Relaxed point defects in AlSi2Ti3Ru6 (C2/m)

Each is one defect in a periodic cell, named by the atoms that it adds and removes. Nearby atoms may have rearranged, and its site needn't be the most stable one. Unless it was free, the lattice is the bulk crystal's, which may come from another functional.

One Ti vacancy (Al6Ru36Si12Ti17), relaxed in r2SCAN:
71
Lattice="1.2233 6.3549 6.919 1.2233 -6.3549 6.919 12.2321 0 6.9188" pbc="T T T"
Ti 1.21 0.012 1.725
Ru 3.659 0.009 2.602
Si 2.46 2.102 3.459
Ru 1.223 -0.003 4.307
Ti 3.665 -0.015 5.192
Ru 2.425 -2.087 5.989
Ru 6.128 -0.017 6.041
Ru 2.427 2.087 6.013
Al 1.225 -4.243 6.916
Al 4.892 -2.123 6.919
Si 8.561 0.006 6.929
Al 4.87 2.077 6.939
Al 1.227 4.237 6.864
Ru 7.362 -2.097 7.804
Ru 10.983 -0.011 7.786
Ru 7.354 2.095 7.815
Ru 3.675 4.256 7.794
Ru 3.609 -4.141 7.875
Ru 3.522 -0.154 7.877
Ti 9.789 -2.118 8.645
Ti 2.438 2.111 8.646
Ti 6.118 4.231 8.637
Ti 6.106 -4.216 8.654
Ti 6.099 -0.018 8.655
Ti 9.81 2.124 8.653
Ru 8.561 -4.241 9.544
Ru 12.238 -2.115 9.531
Ru 8.556 0.003 9.521
Ru 4.884 2.101 9.546
Ru 8.586 4.239 9.546
Ru 4.93 -2.11 9.564
Ru 12.21 2.086 9.557
Si 7.339 -6.346 10.374
Si 11.006 -4.231 10.372
Si 7.338 -2.121 10.383
Si 3.679 0.02 10.389
Si 11.009 -0.002 10.368
Si 7.341 2.11 10.377
Si 3.666 4.233 10.369
Si 10.993 4.238 10.394
Ru 2.457 -2.122 10.99
Ru 6.116 -4.252 11.231
Ru 9.796 -2.114 11.226
Ru 2.442 2.123 11.211
Ru 9.774 2.102 11.226
Ru 6.12 4.238 11.197
Ru 6.124 0.011 11.254
Ti 8.559 -4.226 12.123
Ti 4.905 -2.121 12.103
Ti 12.241 -2.121 12.108
Ti 8.564 -0.011 12.121
Ti 4.881 2.139 12.122
Ti 12.231 2.12 12.09
Ti 8.56 4.231 12.111
Ru 3.687 0.01 12.936
Ru 10.998 4.254 12.927
Ru 11.017 -4.261 12.955
Ru 7.325 -2.105 12.958
Ru 11.052 0.002 12.961
Ru 7.316 2.109 12.961
Si 13.438 0.028 13.825
Al 9.783 2.113 13.845
Al 9.836 -2.119 13.86
Si 6.098 0.037 13.858
Ru 8.541 -0.001 14.731
Ru 12.242 2.116 14.711
Ru 12.455 -2.077 14.802
Ti 11.025 0.001 15.577
Ru 13.428 0.04 16.455
Ru 11 0.01 18.17
Ti 13.461 -0.005 19.002
